Relaxed structures: Cd0.25Zn0.75O/Mg0.375Zn0.625O on ZnO(10−10)

Each layer is strained to the substrate's lattice, and an alloy is one quasirandom cell.

A superlattice of the two layers (Cd8Mg12O64Zn44), relaxed in r2SCAN:
128
Lattice="10.428 0 0 0 6.456 0 0 0 23.1026" pbc="T T T"
O 5.869 1.502 0.89
Zn 3.896 1.635 0.937
O 0.64 1.743 0.888
O 0.641 4.702 0.885
Zn 3.898 4.812 0.939
O 5.863 4.937 0.851
Zn 9.109 1.643 0.995
Zn 9.112 4.811 0.978
O 3.367 6.451 1.828
Zn 6.579 6.427 1.883
Zn 1.3 3.223 1.986
O 3.307 3.223 2.011
Cd 6.47 3.235 2.031
Cd 1.2 6.451 2.024
O 8.59 6.452 2.003
O 8.66 3.231 2.078
O 6.139 6.344 3.786
O 0.773 3.22 3.911
Cd 3.948 6.421 3.901
Zn 9.061 6.43 3.948
Zn 3.729 3.238 3.97
Zn 9.225 3.243 3.961
O 5.681 3.371 4.011
O 0.613 6.429 4.09
Zn 1.235 1.599 4.987
O 8.712 1.63 4.985
O 3.214 1.671 5.04
Cd 6.528 1.65 4.989
Zn 1.233 4.82 5.009
Zn 6.547 4.824 4.956
O 8.525 4.804 4.977
O 3.183 4.768 5.072
O 5.89 4.763 6.799
O 0.602 4.954 6.843
O 0.688 1.51 6.86
Zn 3.808 1.608 6.907
Zn 9.161 1.595 6.907
Zn 3.904 4.844 6.881
Zn 9.077 4.861 6.88
O 5.768 1.718 6.982
O 3.356 3.252 7.84
Zn 6.556 3.246 7.874
O 8.568 3.223 7.915
Zn 1.295 6.437 7.918
O 8.639 0.006 7.955
Cd 1.194 3.254 8.034
O 3.298 6.433 7.953
Cd 6.454 6.444 8.052
O 0.754 0 9.84
Zn 9.202 0.02 9.843
O 6.127 3.175 9.778
Zn 3.711 0.02 9.901
Cd 3.935 3.204 9.909
Zn 9.037 3.22 9.865
O 5.664 0.166 10.032
O 0.593 3.222 10.102
Zn 6.544 1.643 10.928
O 8.52 1.58 10.87
O 8.695 4.879 10.89
O 3.16 1.525 11.029
Zn 1.208 1.584 10.971
Zn 1.224 4.868 10.965
O 3.205 4.934 11.012
Cd 6.515 4.912 11.013
O 0.59 1.584 12.835
Zn 3.903 1.584 12.836
O 5.904 1.633 12.8
Mg 9.059 1.618 12.77
Mg 9.136 4.842 12.806
O 0.662 4.865 12.853
Zn 3.82 4.871 12.877
O 5.789 4.853 13.036
O 8.487 0 13.728
Zn 1.275 3.205 13.739
O 8.491 3.234 13.726
Mg 1.282 0.016 13.772
O 3.235 0.027 13.833
Zn 6.509 0.035 13.836
O 3.255 3.204 13.775
Zn 6.508 3.218 13.821
Zn 9.101 0.016 15.628
O 0.635 3.218 15.618
Zn 3.891 3.221 15.647
Mg 9.094 3.225 15.604
O 0.66 6.455 15.626
O 5.854 0.033 15.681
O 5.882 3.207 15.677
Mg 3.891 6.45 15.662
Zn 1.291 1.613 16.578
O 3.276 1.602 16.589
Mg 6.51 1.614 16.601
O 8.473 1.634 16.577
Zn 1.28 4.83 16.568
O 3.267 4.841 16.575
O 8.495 4.835 16.563
Zn 6.51 4.855 16.559
O 0.641 1.615 18.435
O 5.891 1.615 18.444
Mg 9.103 1.6 18.442
O 0.633 4.829 18.429
Zn 3.905 4.821 18.442
O 5.894 4.83 18.437
Mg 9.09 4.855 18.438
Zn 3.903 1.615 18.459
Mg 1.289 3.225 19.334
O 8.511 0 19.4
O 3.252 3.222 19.383
Zn 6.53 3.215 19.395
O 8.514 3.227 19.373
Zn 1.285 6.446 19.36
O 3.27 6.443 19.384
Zn 6.522 6.455 19.367
O 0.67 3.226 21.18
Mg 3.902 3.214 21.221
O 5.865 3.233 21.243
O 5.885 6.441 21.214
O 0.651 6.452 21.244
Mg 9.113 0.004 21.275
Zn 9.121 3.239 21.27
Zn 3.898 6.449 21.264
Zn 6.506 1.606 22.143
Mg 6.507 4.842 22.145
Zn 1.294 1.629 22.157
O 3.276 1.629 22.172
O 8.491 1.615 22.222
Zn 1.301 4.821 22.157
O 3.284 4.806 22.169
O 8.47 4.854 22.214
